Relaxed structures: C2/c Pd5B2(100) on Cmcm Hf3AlN(001)

2 cells of Pd5B2(100) on 3 of Hf3AlN(001), with [011] along [310]; the film is strained by +3.4% and −0.4% in the plane and −1.1% along its normal. The learned potential PET-MAD placed the film on the substrate, for up to three pairs of terminations. DFT then relaxed up to 6 Å on each side of the interface, with the rest of the substrate held and the rest of the film rigid, and the same atoms of each slab alone.

The interface (9 Al, 16 B, 27 Hf, 9 N and 40 Pd atoms), relaxed in r2SCAN+rVV10:
101
Lattice="4.9422 5.6627 0 -4.9422 5.6627 0 0 0 38.4" pbc="T T F"
Hf -3.292 4.183 7.048
Hf 0.003 4.183 7.048
Hf 3.297 4.183 7.048
N -1.65 5.598 7.207
N 1.645 5.598 7.207
N -0.002 11.261 7.207
Hf -3.297 7.094 7.653
Hf -0.003 7.094 7.653
Hf 3.292 7.094 7.653
Al 0.007 2.844 9.517
Hf -1.645 5.199 9.537
Hf 1.65 5.199 9.537
Al -1.641 8.507 9.517
Al 1.654 8.507 9.517
Hf 0.002 10.862 9.537
Hf -3.295 7.125 11.388
Hf -0.001 7.125 11.388
Hf 3.294 7.125 11.388
N 0 0 11.739
N -1.647 5.663 11.739
N 1.647 5.663 11.739
Hf -3.295 4.207 12.11
Hf 0 4.207 12.11
Hf 3.295 4.207 12.11
Hf -0.003 0.459 13.958
Al -1.638 2.796 13.973
Al 1.649 2.815 13.951
Hf -1.642 6.118 13.963
Hf 1.653 6.132 13.985
Al -0.005 8.459 13.971
Hf -3.286 4.154 15.879
Hf 0.012 4.195 15.878
Hf 3.29 4.196 15.869
N -1.632 5.632 16.15
N 0.002 11.291 16.119
N 1.65 5.647 16.212
Hf -3.289 7.102 16.426
Hf 0.004 7.132 16.573
Hf 3.314 7.133 16.578
Hf -1.722 5.243 18.348
Hf 0.071 10.924 18.316
Al 0.183 2.768 18.465
Hf 1.698 5.253 18.451
Al -1.801 8.402 18.472
Al 1.688 8.361 18.628
Pd -0.2 6.946 19.721
Pd -1.045 1.284 20.02
Pd -0.63 4.168 20.424
Pd -0.724 9.556 20.401
Pd 1.703 2.655 20.735
Pd -3.392 5.526 20.848
Pd 1.667 5.564 21.142
Pd 1.772 8.409 21.094
B 0.294 1.368 21.733
B 0.317 7.058 21.827
B 2.828 4.039 21.932
B -2.068 4.251 21.934
Pd 3.991 5.658 22.745
Pd -0.971 5.72 22.818
Pd -0.77 2.803 22.865
Pd -0.776 8.468 22.931
Pd -3.469 7.014 23.545
Pd -3.249 4.199 23.646
Pd 1.693 4.158 23.66
Pd 1.477 7.018 23.654
B 0.516 2.711 24.845
B -2.379 5.585 24.929
B 2.565 5.56 24.94
B 0.516 8.384 24.926
Pd -1.29 1.71 25.305
Pd -0.554 4.548 25.279
Pd -1.315 7.381 25.332
Pd -0.546 10.23 25.277
Pd -3.049 3.775 26.334
Pd 1.893 3.775 26.334
Pd -3.75 6.604 26.338
Pd 1.192 6.604 26.338
Pd -0.466 2.946 27.597
Pd -1.389 5.777 27.598
Pd 3.553 5.777 27.598
Pd -0.465 8.609 27.597
B 0.541 4.891 27.693
B -2.398 7.723 27.686
B 2.544 7.723 27.686
B 0.541 10.553 27.693
Pd -2.988 3.661 28.969
Pd 1.954 3.661 28.969
Pd -3.805 6.493 28.971
Pd 1.138 6.493 28.971
Pd -1.353 1.665 30.141
Pd -0.496 4.496 30.141
Pd -1.353 7.328 30.141
Pd -0.496 10.159 30.141
B 0.254 0.596 30.927
B -2.104 3.429 30.927
B 2.838 3.429 30.927
B 0.254 6.258 30.927
Pd 1.025 2.494 31.361
Pd -2.874 5.325 31.36
Pd 2.068 5.325 31.36
Pd 1.025 8.157 31.361

The strained slab of C2/c Pd5B2(100) alone (16 B and 40 Pd atoms), relaxed in r2SCAN+rVV10:
56
Lattice="4.9422 5.6627 0 -4.9422 5.6627 0 0 0 24" pbc="T T F"
Pd -1.022 1.303 6.518
Pd -0.808 4.134 6.518
Pd -1.023 6.965 6.518
Pd -0.808 9.797 6.518
Pd 1.586 2.723 7.098
Pd -3.417 5.554 7.098
Pd 1.525 5.554 7.097
Pd 1.586 8.386 7.098
B 0.281 1.328 7.985
B -2.112 4.16 7.985
B 2.83 4.159 7.985
B 0.282 6.991 7.985
Pd -0.821 2.81 9.026
Pd -1.011 5.642 9.026
Pd 3.931 5.642 9.026
Pd -0.821 8.473 9.026
Pd -3.275 4.155 9.754
Pd 1.667 4.155 9.754
Pd -3.498 6.987 9.755
Pd 1.444 6.987 9.755
B 0.522 2.703 11.028
B -2.353 5.534 11.028
B 2.589 5.534 11.028
B 0.522 8.366 11.028
Pd -1.295 1.683 11.444
Pd -0.535 4.515 11.442
Pd -1.295 7.345 11.444
Pd -0.535 10.177 11.442
Pd -3.035 3.741 12.463
Pd 1.907 3.741 12.463
Pd -3.736 6.57 12.466
Pd 1.206 6.57 12.466
Pd -0.452 2.912 13.726
Pd -1.375 5.742 13.726
Pd 3.567 5.742 13.726
Pd -0.452 8.574 13.726
B 0.555 4.856 13.822
B -2.384 7.688 13.815
B 2.558 7.688 13.815
B 0.555 10.519 13.822
Pd -2.974 3.627 15.098
Pd 1.968 3.627 15.098
Pd -3.791 6.459 15.1
Pd 1.151 6.459 15.1
Pd -1.339 1.631 16.27
Pd -0.482 4.462 16.27
Pd -1.339 7.293 16.27
Pd -0.482 10.124 16.27
B 0.268 0.562 17.056
B -2.091 3.394 17.056
B 2.852 3.394 17.056
B 0.268 6.224 17.056
Pd 1.039 2.46 17.49
Pd -2.861 5.29 17.489
Pd 2.082 5.29 17.489
Pd 1.039 8.122 17.49

The interface (9 Al, 16 B, 27 Hf, 9 N and 40 Pd atoms), relaxed in r2SCAN+rVV10:
101
Lattice="4.9422 5.6627 0 -4.9422 5.6627 0 0 0 38.4" pbc="T T F"
Hf -3.292 4.183 6.98
Hf 0.003 4.183 6.98
Hf 3.297 4.183 6.98
N -1.65 5.598 7.139
N 1.645 5.598 7.139
N -0.002 11.261 7.139
Hf -3.297 7.094 7.585
Hf -0.003 7.094 7.585
Hf 3.292 7.094 7.585
Al 0.007 2.844 9.448
Al -1.641 8.507 9.448
Al 1.654 8.507 9.448
Hf -1.645 5.199 9.469
Hf 1.65 5.199 9.469
Hf 0.002 10.862 9.469
Hf -3.295 7.125 11.319
Hf -0.001 7.125 11.319
Hf 3.294 7.125 11.319
N 0 0 11.67
N -1.647 5.663 11.67
N 1.647 5.663 11.67
Hf -3.295 4.207 12.042
Hf 0 4.207 12.042
Hf 3.295 4.207 12.042
Hf -0.005 0.47 13.879
Al -1.638 2.808 13.903
Al 1.653 2.822 13.877
Hf -1.632 6.106 13.898
Hf 1.639 6.143 13.923
Al -0.019 8.456 13.907
Hf -3.295 4.15 15.803
Hf 0.023 4.216 15.791
Hf 3.274 4.213 15.813
N 4.933 5.656 16.017
N -1.63 5.622 16.112
N 1.647 5.667 16.176
Hf -3.255 7.097 16.323
Hf -0.012 7.131 16.535
Hf 3.281 7.172 16.517
Hf 0.063 10.993 18.182
Al 0.272 2.706 18.294
Hf -1.773 5.178 18.314
Al -1.803 8.462 18.413
Hf 1.723 5.328 18.47
Al 1.615 8.377 18.56
Pd -0.354 6.894 19.66
Pd 3.581 7.088 19.678
Pd -0.136 9.508 20.129
Pd -0.097 4.138 20.156
Pd -3.517 6.264 20.721
Pd 2.328 3.341 20.847
Pd -2.625 3.477 21.029
B 3.435 5.282 21.068
B -1.641 5.366 21.176
Pd 1.541 6.148 21.372
B 0.522 2.505 21.539
B 0.615 8.115 21.735
Pd -0.892 1.224 22.453
Pd -0.992 6.928 22.451
Pd -0.41 4.129 22.693
Pd -0.452 9.785 22.666
Pd 1.449 2.17 23.527
Pd -2.863 5.037 23.543
Pd 1.422 7.843 23.668
Pd 2.151 5.013 23.768
B -4.603 6.028 24.13
B 0.296 5.967 24.076
B -1.769 3.249 24.166
B -1.76 8.851 24.158
Pd -1.026 1.568 25.254
Pd -0.38 4.4 25.253
Pd -1.026 7.231 25.254
Pd -0.38 10.063 25.253
Pd -2.851 3.473 26.169
Pd 2.092 3.473 26.169
Pd -3.499 6.303 26.169
Pd 1.443 6.303 26.169
B 0.728 4.696 27.305
B -2.142 7.527 27.305
B 2.8 7.527 27.305
B 0.728 10.358 27.305
Pd -0.328 2.849 27.754
Pd -1.084 5.68 27.755
Pd 3.859 5.68 27.755
Pd -0.328 8.512 27.754
Pd -2.882 3.747 28.808
Pd 2.06 3.747 28.808
Pd -3.476 6.578 28.809
Pd 1.466 6.578 28.809
Pd -1.101 1.647 30.22
B 0.82 2.528 30.209
Pd -0.323 4.478 30.219
B -2.243 5.361 30.211
B 2.699 5.361 30.211
Pd -1.101 7.31 30.22
B 0.82 8.191 30.209
Pd -0.323 10.141 30.219
Pd -2.83 3.664 31.433
Pd 2.112 3.664 31.433
Pd -3.542 6.497 31.433
Pd 1.4 6.497 31.433

The strained slab of C2/c Pd5B2(100) alone (16 B and 40 Pd atoms), relaxed in r2SCAN+rVV10:
56
Lattice="4.9422 5.6627 0 -4.9422 5.6627 0 0 0 25.6" pbc="T T F"
Pd -1.056 1.444 7.094
Pd -0.327 4.276 7.093
Pd -1.056 7.107 7.094
Pd -0.327 9.938 7.093
B 0.265 2.567 8.318
Pd -2.762 3.459 8.347
Pd 2.18 3.459 8.347
B -1.648 5.398 8.319
B 3.295 5.398 8.319
Pd -3.562 6.291 8.347
Pd 1.38 6.291 8.347
B 0.265 8.229 8.318
Pd -1.001 1.358 9.707
Pd -0.38 4.189 9.706
Pd -1.001 7.021 9.707
Pd -0.38 9.852 9.706
Pd 1.392 2.219 10.778
Pd -2.772 5.05 10.777
Pd 2.17 5.05 10.777
Pd 1.392 7.881 10.778
B -4.622 6.001 11.149
B 0.32 6.001 11.149
B -1.699 3.169 11.151
B -1.699 8.831 11.151
Pd -1.011 1.575 12.344
Pd -0.365 4.407 12.343
Pd -1.011 7.237 12.344
Pd -0.365 10.069 12.343
Pd -2.836 3.479 13.259
Pd 2.107 3.479 13.259
Pd -3.484 6.309 13.26
Pd 1.458 6.309 13.26
B 0.743 4.702 14.395
B -2.127 7.533 14.396
B 2.815 7.533 14.396
B 0.743 10.365 14.395
Pd -0.313 2.855 14.845
Pd -1.068 5.687 14.846
Pd 3.874 5.687 14.846
Pd -0.313 8.518 14.845
Pd -2.867 3.754 15.898
Pd 2.075 3.754 15.898
Pd -3.461 6.584 15.9
Pd 1.481 6.584 15.9
Pd -1.086 1.654 17.31
B 0.835 2.535 17.299
Pd -0.308 4.485 17.31
B -2.228 5.367 17.302
B 2.715 5.367 17.302
Pd -1.086 7.317 17.31
B 0.835 8.197 17.299
Pd -0.308 10.148 17.31
Pd -2.815 3.67 18.523
Pd 2.127 3.67 18.523
Pd -3.527 6.504 18.524
Pd 1.415 6.504 18.524

The interface (9 Al, 16 B, 27 Hf, 9 N and 40 Pd atoms), relaxed in r2SCAN+rVV10:
101
Lattice="4.9422 5.6627 0 -4.9422 5.6627 0 0 0 38.4" pbc="T T F"
Al 0.002 2.787 6.941
Al -1.646 8.45 6.941
Al 1.649 8.45 6.941
Hf -1.649 5.165 7.182
Hf 1.646 5.165 7.182
Hf -0.001 10.828 7.182
Hf -3.296 7.123 8.907
Hf -0.001 7.123 8.907
Hf 3.294 7.123 8.907
N -1.648 5.649 9.31
N 1.647 5.649 9.31
N -0.001 11.312 9.31
Hf -3.296 4.194 9.645
Hf -0.001 4.194 9.645
Hf 3.294 4.194 9.645
Hf 0.001 0.471 11.482
Al -1.646 2.783 11.492
Al 1.649 2.783 11.492
Hf -1.647 6.134 11.482
Hf 1.648 6.134 11.482
Al 0.001 8.445 11.492
Hf -3.295 4.207 13.319
Hf 0 4.207 13.319
Hf 3.295 4.207 13.319
N 0 0 13.691
N -1.647 5.663 13.691
N 1.647 5.663 13.691
Hf -3.292 7.148 14.116
Hf 0.002 7.118 14.056
Hf 3.289 7.135 14.084
Hf -1.657 5.181 15.89
Hf 1.661 5.161 15.902
Hf -0.014 10.868 15.856
Al -0.031 2.838 15.989
Al -1.58 8.464 16.005
Al 1.611 8.45 15.995
Hf -3.305 7.124 17.888
N -1.624 5.605 18.031
N 1.669 5.595 18.037
N 4.902 5.644 17.974
Hf 3.294 7.101 18.045
Hf 0.003 7.074 18.195
Hf -3.361 4.279 18.432
Hf 3.338 4.168 18.505
Hf -0.01 4.167 18.553
Pd 1.872 2.735 20.297
Pd 1.813 5.63 20.277
Pd 1.985 8.35 20.361
Pd -2.731 5.686 20.528
Pd -0.548 1.395 20.879
Pd -0.46 7.127 20.997
Pd -0.389 9.868 21.009
Pd -0.432 4.217 21.194
B -4.186 5.729 21.933
B -1.74 8.506 21.946
B -1.7 2.767 22.02
B 0.773 5.726 22.04
Pd -2.856 4.333 22.948
Pd 2.12 4.352 22.91
Pd -3.07 7.204 22.96
Pd 1.9 7.174 23.001
Pd 4.555 5.704 23.691
Pd -0.593 8.514 23.718
Pd -0.588 2.857 23.764
Pd -0.391 5.708 23.759
B 0.534 1.403 25.013
B -1.531 4.241 25.014
B 3.431 4.247 24.976
B 0.542 7.074 25.052
Pd 1.614 3.237 25.396
Pd -2.596 6.063 25.404
Pd 2.361 6.055 25.417
Pd 1.588 8.905 25.406
Pd -0.847 2.453 26.44
Pd -0.147 5.286 26.437
Pd -0.847 8.116 26.44
Pd -0.147 10.949 26.437
Pd -2.505 4.457 27.7
Pd 2.437 4.457 27.7
Pd -3.429 7.288 27.7
Pd 1.514 7.288 27.7
B 0.505 3.572 27.789
B -1.498 6.402 27.795
B 3.444 6.402 27.795
B 0.505 9.234 27.789
Pd -0.902 2.342 29.074
Pd -0.086 5.173 29.072
Pd -0.902 8.005 29.074
Pd -0.086 10.835 29.072
Pd 1.55 3.177 30.243
Pd -2.536 6.007 30.243
Pd 2.407 6.007 30.243
Pd 1.55 8.839 30.243
B -1.786 2.107 31.029
B -4.144 4.94 31.029
B 0.798 4.94 31.029
B -1.786 7.77 31.029
Pd 0.028 1.173 31.463
Pd -1.014 4.006 31.464
Pd 0.028 6.836 31.463
Pd -1.014 9.668 31.464
